Relaxed structures: amorphous SiO2/HfO2 with an oxide layer of 50% Ag and 50% C

Each slab has the added oxide between SiO2 below and HfO2 above. Learned potentials melted, quenched and relaxed it. DFT then relaxed only its middle, for up to 12 steps.

A slab (Ag4C4Hf24O106Si24), relaxed in r2SCAN:
162
Lattice="10.5 0 0 0 10.5 0 0 0 30" pbc="T T F"
O 2.177 1.953 5.256
O 4.917 3.121 5.518
O 10.025 1.533 5.674
O 7.594 2.522 5.77
O 1.139 9.95 5.776
O 7.888 10.375 5.903
Si 1.027 1.058 6.034
Si 3.613 2.255 6.029
O 4.228 0.771 6.203
Si 8.544 1.323 6.319
O 7.317 7.693 6.3
Si 6.32 3.353 6.355
O 6.665 4.953 6.362
O 0.892 7.412 6.514
O 9.104 5.886 6.636
O 3.289 8.769 6.654
Si 1.653 8.799 6.823
O 0.946 4.78 6.857
Si 7.544 6.204 6.942
Si 7.343 9.203 6.903
Si 0.102 6.146 7.164
Si 4.272 9.977 7.172
O 3.107 3.1 7.329
O 5.803 9.532 7.295
O 1.308 1.248 7.64
O 6.145 2.661 7.833
Si 2.081 4.221 7.864
O 8.712 1.345 7.963
O 3.034 5.487 8.22
O 8.376 9.32 8.183
O 1.35 9.315 8.365
O 7.179 6.339 8.521
O 3.615 0.023 8.557
O 10.498 6.438 8.744
Si 2.012 0.276 8.751
Si 8.544 0.18 9.087
O 1.197 4.031 9.241
Si 5.603 2.871 9.465
Si 3.73 5.498 9.665
O 4.383 3.986 9.75
Si 0.84 5.505 9.915
O 4.907 6.554 9.885
Si 6.527 6.783 9.935
O 9.847 0.126 10.013
O 7.304 0.31 10.073
O 1.845 0.948 10.191
O 6.877 3.483 10.236
O 5.063 1.609 10.367
O 6.682 8.322 10.363
O 2.373 5.863 10.551
O 7.256 5.921 11.064
O 10.369 5.431 11.182
Si 7.139 9.619 11.182
Si 7.038 4.395 11.583
Si 9.886 10.315 11.607
Si 2.081 0.328 11.672
O 3.589 10.319 11.74
Si 4.884 0.841 11.839
O 8.59 9.38 11.905
O 0.891 9.712 11.864
O 8.448 3.916 12.23
O 6.056 10.242 12.175
Ag 3.63 3.763 12.282
O 9.791 1.177 12.477
Si 9.835 4.678 12.508
O 5.847 4.388 12.646
O 1.858 1.48 12.79
O 0.415 3.567 12.983
O 4.724 1.841 13.051
O 1.744 7.08 13.31
Si 0.406 1.983 13.35
O 6.713 7.627 13.456
O 9.598 5.78 13.672
C 0.874 7.74 13.718
O 0.03 8.424 14.147
C 5.816 7.493 14.178
O 7.924 0.567 14.52
Ag 6.693 4.528 14.645
O 0.282 1.651 14.911
Ag 4.418 2.826 14.875
O 4.912 7.378 14.915
C 7.573 10.227 15.23
Si 9.436 5.437 15.263
O 9.268 3.834 15.412
O 2.628 9.386 15.59
O 8.01 6.028 15.868
O 7.22 9.368 15.948
O 0.196 6.027 16.07
C 1.652 9.191 16.198
Hf 10.049 2.401 16.593
O 3.891 3.9 16.619
O 0.679 8.968 16.775
Ag 4.811 9.152 16.792
O 8.238 1.71 17.339
O 0.999 3.711 17.286
O 4.099 1.06 17.519
O 0.989 1.202 17.564
Hf 2.712 2.526 17.725
Hf 7.723 6.038 17.887
Hf 0.614 5.571 17.964
O 6.351 4.461 18.127
O 9.117 4.455 18.148
Hf 4.309 5.215 18.133
O 2.565 6.525 18.072
O 5.909 7.03 18.052
O 9.521 7.024 18.218
Hf 7.735 3.073 18.724
O 2.62 9.523 18.753
O 6.088 9.733 18.788
O 9.589 9.775 18.932
O 3.141 3.961 19.042
Hf 0.932 0.107 19.284
Hf 4.293 0.163 19.291
Hf 7.844 0.15 19.382
O 6.303 1.8 19.494
O 2.579 1.526 19.612
O 9.328 1.885 19.559
Hf 2.59 7.645 19.855
O 0.782 6.093 20.045
O 7.735 6.24 20.043
Hf 6.028 7.793 19.965
Hf 9.574 7.867 20.014
O 4.39 6.117 20.085
O 0.898 8.7 20.315
O 4.289 8.721 20.334
O 7.785 8.818 20.377
O 7.822 3.535 20.894
O 0.838 3.465 21.064
O 0.713 0.893 21.228
O 4.449 0.922 21.241
O 4.37 3.442 21.185
O 7.823 0.902 21.296
Hf 2.598 2.532 21.459
Hf 6.069 2.471 21.507
Hf 9.627 2.481 21.479
O 2.566 6.927 21.866
O 6.068 6.926 21.861
O 9.581 6.923 21.865
Hf 0.838 5.389 22.065
Hf 4.338 5.393 22.063
Hf 7.843 5.39 22.063
O 2.571 9.497 22.543
O 6.077 9.499 22.531
O 9.571 9.493 22.546
O 2.587 4.404 22.562
O 6.088 4.406 22.56
O 9.587 4.4 22.57
Hf 0.817 0.096 23.09
Hf 4.318 0.098 23.08
Hf 7.819 0.098 23.092
O 2.577 1.434 23.245
O 6.075 1.434 23.247
O 9.578 1.43 23.263
Hf 2.574 7.829 23.672
Hf 6.075 7.834 23.667
Hf 9.577 7.826 23.673
O 0.828 6.575 23.81
O 4.327 6.579 23.804
O 7.828 6.581 23.801
O 0.823 9.016 24.392
O 4.33 9.02 24.383
O 7.817 9.019 24.392

A slab (Ag4C4Hf24O106Si24), relaxed in r2SCAN:
162
Lattice="10.5 0 0 0 10.5 0 0 0 29" pbc="T T F"
O 7.251 0.693 5.111
O 0.292 7.362 5.142
O 4.544 0.043 5.195
O 9.718 9.804 5.227
O 3.735 7.748 5.336
O 1.915 9.595 5.267
O 5.562 2.706 5.585
O 0.119 4.393 5.56
Si 5.759 1.071 5.748
Si 0.486 8.895 5.711
Si 3.477 9.357 5.717
Si 8.717 0.44 5.843
O 9.642 1.796 5.841
O 4.323 5.068 5.841
Si 0.344 5.976 6.038
Si 3.5 6.407 6.298
Si 5.507 4.121 6.457
O 1.92 6.02 6.516
Si 10.071 3.192 6.554
O 6.832 5.11 6.588
O 9.479 6.137 6.968
O 5.866 0.78 7.344
O 8.721 3.647 7.319
O 0.529 8.757 7.346
O 3.595 9.379 7.345
O 8.28 10.356 7.314
Si 8.234 5.179 7.455
O 4.152 6.838 7.725
O 6.113 8.684 7.731
O 0.654 3.058 7.77
O 5.189 3.599 7.965
Si 6.819 10.139 7.998
Si 4.563 8.34 8.149
O 0.574 0.648 8.342
Si 0.458 9.596 8.718
O 8.007 5.829 8.866
Si 0.394 2.111 9.047
Si 5.591 3.751 9.521
O 7.05 10.019 9.609
O 6.929 2.853 9.743
O 4.338 8.575 9.718
O 1.614 8.903 9.684
O 9.488 2.448 9.768
O 9.792 9.058 9.77
O 1.542 2.472 10.133
Ag 1.348 4.811 10.135
O 5.883 5.259 10.114
Si 7.402 5.848 10.338
O 4.364 3.164 10.361
O 0.238 6.609 10.561
Si 0.454 8.181 10.647
O 4.225 0.573 10.703
Si 8.249 3.008 10.678
O 7.464 7.411 10.821
Si 7.164 9.049 10.936
O 8.241 4.619 11.099
Si 4.311 9.489 11.058
Si 4.284 1.997 11.472
O 1.244 0.434 11.736
Si 1.464 2.019 11.741
O 5.746 9.148 11.719
O 8.188 9.809 11.939
O 8.168 2.044 11.964
O 2.987 5.678 12.063
O 3.184 9.134 12.143
O 0.683 8.549 12.223
O 2.941 2.322 12.312
O 0.323 2.852 12.438
O 5.502 2.087 12.495
Ag 10.357 5.662 12.523
C 4.042 5.867 12.51
Si 1.742 9.704 12.706
Si 8.226 0.669 12.822
O 5.091 6.058 12.957
O 7.794 6.786 13.741
O 9.489 0.702 13.829
O 7.005 0.649 13.936
C 8.509 7.654 13.998
Si 5.687 1.65 14.06
O 9.246 8.537 14.249
O 1.874 10.164 14.227
O 9.804 4.596 14.271
Hf 10.239 2.708 14.424
O 4.455 0.776 14.547
C 4.487 8.023 14.73
O 5.602 8.402 14.684
O 3.368 7.645 14.813
O 5.991 2.924 14.941
O 1.496 2.428 15.18
Hf 2.723 0.98 15.596
Hf 8.663 10.454 15.783
O 8.941 2.092 15.896
Ag 10.334 5.113 16.168
O 7.918 8.507 16.483
O 3.932 2.208 16.779
Hf 5.322 3.668 16.77
O 10.185 10.378 16.843
O 4.315 5.344 17.122
C 8.419 7.503 17.097
O 7.411 0.623 17.302
O 9.677 7.49 17.332
O 7.683 6.498 17.417
O 2.399 0.44 17.49
Ag 5.163 7.352 17.55
O 7.219 3.793 17.559
Hf 8.632 2.262 17.904
O 0.146 2.277 18.095
O 0.446 5.176 18.129
Hf 0.627 0.151 18.653
O 6.247 8.659 18.737
Hf 3.648 1.74 18.773
O 4.958 3.389 18.791
O 1.027 8.764 18.837
Hf 3.833 5.088 19.142
Hf 7.523 5.17 19.12
Hf 0.34 7.004 19.058
O 2.516 3.509 19.156
Hf 6.973 10.26 19.177
O 8.997 0.708 19.424
Hf 0.529 3.696 19.409
O 8.912 3.657 19.44
O 5.408 0.912 19.561
O 5.673 5.884 19.651
O 2.158 6.248 19.675
O 9.017 6.422 19.727
O 1.977 1.131 19.778
O 0.321 4.908 21.305
O 3.821 4.906 21.303
O 7.318 4.908 21.306
O 0.322 10.158 21.302
O 3.819 10.155 21.304
O 7.318 10.158 21.301
O 0.321 2.185 21.498
O 3.82 2.182 21.498
O 7.319 2.184 21.497
O 0.319 7.433 21.496
O 3.82 7.43 21.498
O 7.319 7.433 21.497
Hf 2.069 1.067 21.789
Hf 5.569 1.067 21.788
Hf 9.07 1.07 21.785
Hf 2.068 6.317 21.786
Hf 5.569 6.317 21.789
Hf 9.069 6.318 21.789
Hf 0.321 3.653 22.889
Hf 3.821 3.652 22.887
Hf 7.32 3.653 22.888
Hf 0.321 8.903 22.885
Hf 3.82 8.901 22.887
Hf 7.32 8.903 22.885
O 2.07 2.503 23.315
O 5.57 2.503 23.314
O 9.07 2.505 23.313
O 2.071 4.944 23.26
O 5.567 4.944 23.261
O 9.069 4.946 23.262
O 2.069 7.753 23.311
O 5.57 7.753 23.314
O 9.07 7.756 23.313
O 2.069 10.194 23.261
O 5.57 10.194 23.26
O 9.069 10.196 23.254

A slab (Ag4C4Hf24O106Si24), relaxed in r2SCAN:
162
Lattice="10.5 0 0 0 10.5 0 0 0 29" pbc="T T F"
O 6.674 5.241 5.025
O 9.338 4.465 5.165
O 5.724 2.921 5.269
O 8.583 6.984 5.254
O 5.652 0.36 5.398
O 0.932 2.723 5.541
O 3.814 4.537 5.48
O 0.122 8.522 5.496
O 7.84 9.416 5.492
O 5.369 8.294 5.645
O 1.144 0.239 5.739
Si 5.435 4.437 5.723
Si 8.158 5.497 5.654
O 3.397 1.702 5.832
O 3.029 6.829 5.861
Si 9.041 8.372 5.91
Si 5.002 1.686 6.015
Si 0.051 3.935 6.119
Si 6.322 9.556 6.058
Si 1.845 1.586 6.242
O 1.177 5.092 6.341
Si 1.333 9.261 6.343
Si 2.759 5.348 6.442
O 2.973 9.179 6.386
Si 4.019 7.942 6.476
O 5.596 4.886 7.285
O 8.157 5.403 7.282
O 9.838 3.473 7.514
O 8.956 8.503 7.532
O 5.412 1.902 7.56
O 6.14 9.698 7.676
O 1.737 1.59 7.861
O 4.577 7.365 7.913
O 0.969 8.95 7.9
O 3.217 5.222 8.025
Si 8.679 4.283 8.332
Si 4.744 5.787 8.338
Si 9.995 9.21 8.545
O 9.903 0.354 8.594
O 7.448 3.324 8.79
Si 6.188 2.3 8.945
Si 0.876 1.002 9.08
Si 5.883 10.003 9.234
O 6.709 0.87 9.561
O 9.308 4.977 9.644
O 4.35 10.389 9.646
O 5.258 6.027 9.839
O 1.81 10.37 9.84
O 5.063 2.979 9.924
O 0.655 2.307 9.989
O 9.671 8.569 9.96
O 6.221 8.648 10.097
Si 3.161 9.73 10.536
Si 5.22 7.478 10.648
O 3.715 8.142 10.673
Si 9.534 5.198 11.242
O 2.767 3.44 11.334
Si 1.187 2.872 11.408
Si 4.407 3.222 11.389
O 10.226 6.628 11.554
Si 9.833 8.238 11.55
O 0.105 4.055 11.78
O 7.989 5.142 11.872
O 0.509 9.284 11.987
O 5.318 4.37 12.123
O 5.835 6.919 12.079
O 2.925 10.137 12.084
O 4.472 1.853 12.311
O 1.097 1.555 12.357
Si 6.508 5.441 12.475
O 8.562 8.369 12.478
O 6.658 1.499 12.584
Ag 7.72 10.193 12.712
Si 1.412 10.463 12.655
C 5.478 1.266 12.953
O 5.125 0.493 13.901
Ag 5.584 8.594 14.018
O 6.665 5.349 14.11
O 1.238 10.306 14.21
O 4.169 3.283 14.546
O 0.045 5.872 14.541
C 0.216 6.904 15.017
C 3.796 4.172 15.171
C 7.204 6.035 15.165
O 7.004 7.264 15.3
O 0.363 7.966 15.474
Ag 6.441 0.222 15.604
O 3.412 5.105 15.774
O 3.254 8.668 15.799
O 7.867 5.322 15.982
Hf 1.765 10.007 16.034
O 2.94 1.007 16.225
O 0.02 0.045 17.33
Ag 8.883 8.359 17.278
O 7.614 10.407 17.333
O 10.091 6.298 17.531
O 7.666 2.949 17.553
O 10.175 3.078 17.615
O 5.03 6.519 17.626
Hf 3.863 8.266 17.615
O 4.93 3.171 17.693
O 2.47 3.279 17.73
Hf 8.905 4.679 17.718
O 4.885 10.153 17.706
Hf 8.854 1.369 17.945
Hf 3.672 1.537 17.952
O 2.478 6.736 18.033
O 2.256 9.386 18.122
Hf 3.566 4.937 18.178
O 7.38 5.024 19.009
O 7.321 8.306 19.044
Hf 6.316 3.092 19.135
Hf 0.774 6.483 19.137
Hf 6.318 10.097 19.116
Hf 1.024 3.102 19.162
Hf 0.821 10.172 19.205
O 2.124 1.318 19.279
Hf 6.223 6.698 19.251
O 7.458 1.313 19.451
O 10.081 1.345 19.631
O 4.946 1.395 19.643
O 10.039 4.784 19.61
O 2.069 4.853 19.573
O 4.803 8.315 19.632
O 10.471 8.335 19.629
O 4.893 4.839 19.697
O 0.793 3.099 21.307
O 6.042 3.085 21.3
O 0.802 6.604 21.317
O 6.05 6.58 21.308
O 0.8 10.09 21.31
O 6.048 10.082 21.305
O 3.513 3.088 21.493
O 8.765 3.094 21.5
O 3.52 6.591 21.505
O 8.771 6.593 21.512
O 3.519 10.088 21.502
O 8.769 10.089 21.506
Hf 4.629 1.339 21.782
Hf 9.879 1.343 21.787
Hf 4.633 4.837 21.784
Hf 9.883 4.843 21.796
Hf 4.635 8.339 21.789
Hf 9.887 8.343 21.801
Hf 2.045 3.092 22.89
Hf 7.291 3.087 22.888
Hf 2.051 6.593 22.9
Hf 7.296 6.586 22.897
Hf 2.046 10.092 22.895
Hf 7.295 10.086 22.893
O 3.189 1.342 23.312
O 5.994 1.338 23.259
O 8.436 1.339 23.312
O 0.745 1.35 23.261
O 0.752 4.847 23.27
O 3.195 4.838 23.311
O 5.998 4.831 23.262
O 8.441 4.836 23.321
O 3.194 8.343 23.317
O 5.999 8.335 23.266
O 8.441 8.34 23.323
O 0.751 8.351 23.281

A slab (Ag4C4Hf24O106Si24), relaxed in r2SCAN:
162
Lattice="10.5 0 0 0 10.5 0 0 0 29" pbc="T T F"
O 9.456 5.36 5.086
O 6.75 5.894 5.107
O 4.896 7.964 5.081
O 4.37 0.25 5.382
O 0.571 7.324 5.382
O 1.628 4.806 5.468
O 4.18 5.397 5.54
O 2.514 9.02 5.483
Si 5.356 6.507 5.701
O 6.089 2.103 5.848
O 3.513 2.834 5.827
Si 0.357 5.767 5.821
Si 4.083 9.208 5.806
O 0.042 10.028 5.836
Si 8.049 5.33 5.912
Si 1.043 8.726 6.043
Si 3.06 4.377 6.141
Si 4.574 1.642 6.2
O 7.927 3.803 6.421
O 8.487 1.21 6.618
Si 7.349 2.369 6.829
Si 9.803 0.37 7.04
O 8.207 6.273 7.233
O 5.62 6.753 7.283
O 0.142 5.611 7.442
O 4.476 9.098 7.387
O 1.114 8.47 7.635
O 0.369 1.413 7.745
O 4.504 1.344 7.805
O 2.906 4.525 7.764
Si 4.758 7.742 8.221
O 9.441 9.755 8.169
Si 9.351 6.058 8.347
O 6.78 2.412 8.365
O 3.315 7.041 8.387
Si 0.017 8.71 8.792
Si 5.509 1.58 9.032
Si 3.011 5.577 8.996
O 9.679 7.398 9.185
Si 0.386 1.819 9.324
O 8.839 5.012 9.459
O 5.569 8.039 9.581
O 5.805 0.12 9.658
O 0.295 3.399 9.695
O 1.613 5.781 9.775
O 0.916 9.178 10.036
O 9.573 1.167 10.055
O 1.696 1.293 10.134
O 4.786 2.376 10.236
O 4.114 5.256 10.159
Si 5.249 9.337 10.496
Si 9.714 4.26 10.581
O 3.616 9.232 10.704
Si 2.065 8.963 11.159
Si 1.407 5.956 11.37
O 8.821 3.242 11.473
Si 9.262 1.673 11.573
O 10.419 5.351 11.59
Si 1.687 1.167 11.769
Si 4.545 2.345 11.841
Si 4.083 5.223 11.812
O 1.739 7.498 11.787
O 6.112 9.408 11.865
O 8.113 0.759 12.191
O 2.48 5.066 12.182
O 0.232 1.667 12.334
O 3.013 1.947 12.261
O 4.795 3.857 12.33
O 7.787 6.659 12.277
O 1.795 10.12 12.257
C 8.615 7.448 12.528
O 5.572 1.363 12.585
O 4.74 6.456 12.583
Si 6.679 0.187 12.73
O 9.442 8.24 12.788
Ag 6.123 5.499 14.055
O 6.912 10.216 14.229
Ag 3.726 7.107 14.351
O 3.704 0.019 14.838
O 10.259 2.869 15.121
O 7.448 4.078 15.07
C 3.321 1.076 15.157
C 9.801 1.825 15.291
O 9.328 0.764 15.405
O 2.881 2.129 15.455
Ag 0.512 8.314 15.491
O 6.09 2.418 15.829
Ag 1.963 5.307 15.767
C 6.945 3.355 15.982
O 2.474 7.621 15.951
O 6.022 8.07 16.017
Hf 7.332 9.501 15.987
O 8.958 8.379 16.119
O 7.287 3.463 17.275
O 1.262 3.983 17.346
O 7.207 0.451 17.43
O 0.924 1.058 17.542
O 4.153 5.995 17.609
O 7.659 6.022 17.621
O 4.056 0.861 17.668
O 4.185 3.361 17.731
Hf 5.874 7.121 17.785
O 0.586 6.617 17.86
Hf 5.761 2.08 17.96
Hf 2.365 2.407 17.951
Hf 2.593 7.399 17.959
Hf 9.184 7.392 17.978
O 4.448 8.425 18.46
O 7.297 8.453 18.455
O 9.639 9.138 18.846
O 2.081 9.13 18.851
Hf 0.569 0.023 19.136
O 9.477 3.789 19.138
Hf 0.652 4.862 19.114
Hf 7.738 4.667 19.184
Hf 3.913 10.163 19.224
Hf 7.802 10.235 19.242
Hf 4.183 4.723 19.262
O 6.009 3.492 19.458
O 5.869 0.676 19.628
O 2.349 3.655 19.566
O 2.49 6.198 19.645
O 2.385 1.035 19.713
O 9.314 0.982 19.72
O 5.864 6.102 19.657
O 9.265 6.26 19.703
O 0.625 5.01 21.337
O 4.132 5.011 21.339
O 7.626 5.007 21.341
O 0.625 10.26 21.337
O 4.135 10.26 21.338
O 7.626 10.258 21.341
O 0.625 2.283 21.53
O 4.128 2.285 21.532
O 7.624 2.283 21.537
O 0.627 7.534 21.529
O 4.13 7.535 21.533
O 7.628 7.533 21.535
Hf 2.377 1.171 21.821
Hf 5.876 1.167 21.826
Hf 9.375 1.168 21.824
Hf 2.378 6.42 21.821
Hf 5.878 6.418 21.825
Hf 9.376 6.419 21.823
Hf 0.626 3.754 22.919
Hf 4.127 3.754 22.921
Hf 7.626 3.754 22.924
Hf 0.629 9.004 22.919
Hf 4.131 9.004 22.922
Hf 7.629 9.003 22.924
O 2.375 2.607 23.345
O 9.377 2.606 23.348
O 2.376 5.047 23.291
O 5.876 5.044 23.298
O 9.375 5.046 23.295
O 2.378 7.857 23.346
O 9.38 7.856 23.347
O 2.378 10.297 23.29
O 5.877 10.294 23.3
O 9.377 10.296 23.296
O 5.874 2.604 23.351
O 5.878 7.853 23.35

A slab (Ag4C4Hf24O106Si24), relaxed in r2SCAN:
162
Lattice="10.5 0 0 0 10.5 0 0 0 29" pbc="T T F"
O 3.771 7.743 5.038
O 9.585 5.311 5.141
O 9.933 0.17 5.316
O 9.465 2.635 5.264
O 1.26 6.575 5.315
O 5.697 9.625 5.319
O 1.648 9.165 5.416
O 7.476 1.032 5.679
Si 2.315 7.725 5.734
O 9.752 8.157 5.694
O 6.062 6.858 5.809
Si 5.131 8.196 5.825
Si 10.224 6.617 5.88
Si 9.016 1.282 6.032
O 4.958 1.707 6.015
Si 0.182 9.459 6.032
Si 6.038 0.501 6.141
Si 9.757 3.975 6.07
O 5.662 4.224 6.383
O 0.708 3.971 6.787
Si 4.71 3.021 6.953
O 3.136 3.356 6.981
Si 5.891 5.716 6.983
O 8.655 4.036 7.258
O 2.402 7.455 7.344
O 4.741 8.423 7.396
O 9.818 6.382 7.451
O 0.458 9.829 7.608
O 6.136 0.165 7.701
O 9.345 1.273 7.653
Si 1.774 3.389 7.852
O 4.539 5.926 7.875
O 7.151 5.95 7.972
Si 8.667 5.42 8.092
Si 3.788 7.325 8.151
O 1.317 1.88 8.283
Si 0.189 0.711 8.441
O 5.104 2.772 8.498
O 2.015 4.423 9.092
Si 6.014 10.43 9.273
O 3.122 6.907 9.647
O 8.843 5.301 9.653
O 4.447 10.207 9.717
O 6.805 9.085 9.76
O 0.278 0.394 10.024
O 6.576 1.269 10.015
Si 5.768 2.698 9.978
Si 2.206 5.614 10.217
O 6.726 3.948 10.392
O 10.203 8.437 10.526
O 0.675 5.953 10.711
Si 7.666 5.204 10.769
O 6.78 6.585 10.897
Si 0.74 9.644 10.94
O 4.551 2.643 11.001
O 2.335 9.363 11.03
Si 6.616 8.196 11.121
Si 3.943 9.748 11.199
O 2.885 5.08 11.602
O 5.092 8.608 11.648
O 8.704 5.014 12.009
Si 10.261 5.59 12.027
Si 9.531 8.394 12.033
O 7.917 8.603 12.07
O 3.961 0.433 12.279
Si 4.095 2.074 12.452
O 0.02 9.698 12.48
O 2.579 2.678 12.658
O 0.594 4.478 12.834
O 9.99 7.039 12.773
Si 2.236 4.267 12.902
O 7.886 0.87 13.625
O 5.124 2.455 13.603
O 2.435 7.818 13.965
C 3.481 7.345 14.161
Ag 1.161 10.417 14.246
O 2.691 4.766 14.336
O 4.545 6.921 14.341
C 8.532 0.987 14.573
O 7.579 3.994 14.687
O 7.112 7.286 14.785
C 8.001 8.013 14.941
O 8.908 8.735 15.045
C 8.389 4.694 15.112
Ag 4.176 1.469 15.255
Ag 4.707 4.172 15.309
O 9.22 1.114 15.514
O 9.244 5.405 15.482
O 2.205 0.78 15.81
Ag 1.741 3.205 15.818
O 0.659 4.658 17.516
O 4.128 4.666 17.467
O 0.485 1.936 17.634
O 4.208 1.916 17.602
O 7.565 4.685 17.566
O 0.605 7.122 17.64
O 4.091 7.126 17.647
O 7.609 7.133 17.631
O 0.495 9.932 17.588
O 4.164 9.937 17.584
O 7.562 9.927 17.566
O 7.548 1.9 17.659
Hf 2.299 0.561 17.793
Hf 9.309 0.61 17.983
Hf 2.347 5.886 17.987
Hf 5.856 5.869 18.009
Hf 9.362 5.857 17.956
Hf 5.858 0.583 18.051
Hf 4.094 3.249 19.1
Hf 0.617 3.265 19.113
Hf 7.589 3.278 19.108
Hf 0.57 8.534 19.104
Hf 4.084 8.54 19.106
Hf 7.596 8.521 19.116
O 9.364 4.405 19.336
O 2.326 9.604 19.291
O 2.385 4.424 19.359
O 5.819 4.411 19.386
O 9.307 9.658 19.413
O 2.349 1.889 19.499
O 5.854 9.644 19.456
O 5.833 1.885 19.613
O 9.321 1.88 19.589
O 2.338 7.11 19.59
O 5.857 7.125 19.585
O 9.339 7.115 19.568
O 4.09 3.027 21.247
O 7.588 3.029 21.25
O 0.584 3.028 21.253
O 0.589 8.279 21.263
O 4.091 8.28 21.263
O 7.592 8.282 21.265
O 4.089 0.5 21.45
O 4.09 5.753 21.446
O 0.588 0.501 21.451
O 7.589 0.501 21.458
O 0.59 5.753 21.451
O 7.589 5.756 21.452
Hf 2.339 1.617 21.733
Hf 5.838 1.616 21.735
Hf 9.338 1.619 21.739
Hf 2.34 6.87 21.744
Hf 5.839 6.871 21.743
Hf 9.34 6.871 21.745
Hf 0.588 4.282 22.837
Hf 4.089 4.28 22.832
Hf 7.587 4.28 22.835
Hf 0.589 9.535 22.846
Hf 4.088 9.535 22.847
Hf 7.589 9.533 22.85
O 2.34 2.989 23.203
O 5.837 2.986 23.204
O 9.335 2.988 23.21
O 2.339 8.241 23.217
O 5.84 8.238 23.219
O 9.341 8.241 23.221
O 2.338 0.184 23.268
O 5.835 0.182 23.271
O 9.34 0.184 23.272
O 2.34 5.429 23.265
O 5.836 5.428 23.265
O 9.338 5.429 23.265

A slab (Ag4C4Hf24O106Si24), relaxed in r2SCAN:
162
Lattice="10.5 0 0 0 10.5 0 0 0 29" pbc="T T F"
O 0.125 0.099 5.069
O 0.422 7.996 5.126
O 2.744 9.601 5.276
O 8.546 9.056 5.372
O 8.246 1.367 5.493
Si 1.164 9.407 5.535
O 8.871 6.288 5.636
O 7.656 3.997 5.678
Si 9.131 0.048 5.776
Si 9.46 7.758 5.856
O 4.395 0.877 6.226
O 6.388 6.367 6.213
O 4.925 8.612 6.291
Si 7.702 5.45 6.412
Si 7.792 2.586 6.483
Si 3.871 9.848 6.46
O 3.899 6.18 6.933
O 3.931 3.467 7.037
Si 5.206 7.167 6.974
O 6.352 2.299 7.137
O 1.158 9.436 7.146
Si 4.771 2.083 7.269
O 9.299 10.493 7.405
O 9.624 7.905 7.492
O 8.867 2.793 7.694
Si 3.706 4.853 7.869
O 7.91 5.144 8.018
Si 10.282 9.322 7.952
O 3.472 9.816 8.048
O 5.641 7.363 8.539
O 2.251 5.004 8.568
O 4.45 1.598 8.782
Si 8.786 3.986 8.805
O 4.917 4.874 8.945
O 10.283 4.516 9.078
Si 3.814 0.189 9.353
Ag 8.465 7.211 9.429
O 10.398 9.502 9.526
Si 5.366 6.228 9.749
Si 1.234 4.684 9.807
O 2.505 0.552 10.196
O 8.056 3.675 10.178
O 4.893 9.922 10.254
O 6.793 5.958 10.437
O 1.773 3.371 10.569
Ag 4.926 2.806 10.791
O 1.133 5.865 10.906
O 4.292 6.391 10.916
O 9.726 7.785 11.241
Si 10.22 9.337 11.157
Si 7.459 4.712 11.313
Si 2.227 0.323 11.804
O 1.176 9.584 11.823
O 9.02 10.218 11.782
Si 5.017 9.778 11.894
O 8.653 5.521 12.025
Si 2.083 3.123 12.191
O 6.462 3.843 12.156
O 6.529 10.148 12.224
O 3.707 0.101 12.449
O 4.746 8.304 12.384
O 1.52 1.614 12.453
O 3.626 3.242 12.535
Si 4.213 6.812 12.545
Si 1.26 5.823 12.563
Si 9.125 6.989 12.591
O 2.687 6.467 12.911
O 1.202 4.247 12.98
O 7.904 8.014 12.97
Si 7.986 9.699 13.007
O 0.032 6.581 13.304
Ag 7.42 2.374 13.397
O 5.326 6.023 13.434
O 9.84 9.297 13.969
O 7.663 0.098 14.31
Ag 4.918 3.436 14.316
O 7.798 5.884 14.619
Si 6.214 6.133 14.818
O 3.781 7.967 14.803
O 8.661 2.625 15.205
C 10.246 9.379 15.152
O 5.916 7.63 15.51
C 4.65 8.223 15.583
O 0.662 8.602 15.605
O 2.483 2.519 15.679
Hf 8.764 4.503 15.791
O 5.739 4.965 15.867
O 9.773 10.249 15.998
Hf 7.987 0.904 16.16
O 10.469 5.191 16.242
C 2.546 3.508 16.283
O 6.059 1.782 16.582
O 4.615 9.014 16.581
O 2.656 4.49 16.897
O 7.951 4.106 17.541
O 7.289 9.994 17.538
C 5.329 1.977 17.628
O 7.309 6.798 17.734
O 2.073 7.065 17.677
Hf 0.895 8.721 17.675
O 2.015 10.484 17.698
O 8.951 1.56 17.784
O 5.12 3.184 18.026
Hf 6.117 4.993 17.978
Hf 6.087 8.425 17.999
O 4.78 1.008 18.243
O 0.333 3.328 18.172
Hf 0.697 5.395 18.171
O 4.845 6.474 18.314
O 10.089 7.25 18.276
Hf 0.578 1.37 18.488
O 10.15 9.921 18.76
Hf 8.36 0.13 19.337
Hf 3.229 7.067 19.335
O 4.618 8.847 19.308
Hf 3.301 10.46 19.3
Hf 8.831 3.253 19.356
Hf 8.502 6.762 19.38
O 9.708 5.134 19.547
O 2.059 5.454 19.714
O 7.442 8.65 19.722
O 2.043 8.766 19.698
O 2.092 1.521 19.778
O 7.284 1.812 19.79
O 7.118 5.151 19.773
O 9.865 1.652 20.041
O 3.204 3.476 21.446
O 3.204 6.969 21.443
O 3.204 10.469 21.441
O 8.456 3.473 21.454
O 8.457 6.967 21.453
O 8.457 10.47 21.453
O 0.675 3.473 21.633
O 5.93 3.471 21.643
O 0.674 6.966 21.639
O 5.928 6.971 21.645
O 0.677 10.469 21.639
O 5.929 10.47 21.643
Hf 1.794 1.722 21.921
Hf 7.047 1.72 21.933
Hf 1.795 5.22 21.925
Hf 7.046 5.222 21.937
Hf 1.792 8.718 21.923
Hf 7.045 8.721 21.935
Hf 4.458 3.47 23.03
Hf 9.713 3.469 23.034
Hf 4.454 6.97 23.031
Hf 9.71 6.968 23.037
Hf 4.455 10.469 23.027
Hf 9.712 10.469 23.034
O 0.359 1.722 23.45
O 3.162 1.721 23.395
O 8.416 1.72 23.408
O 3.16 5.229 23.404
O 8.414 5.226 23.413
O 3.161 8.721 23.396
O 8.417 8.722 23.406
O 5.603 1.72 23.454
O 0.359 5.215 23.457
O 5.602 5.219 23.459
O 0.36 8.717 23.456
O 5.603 8.721 23.459
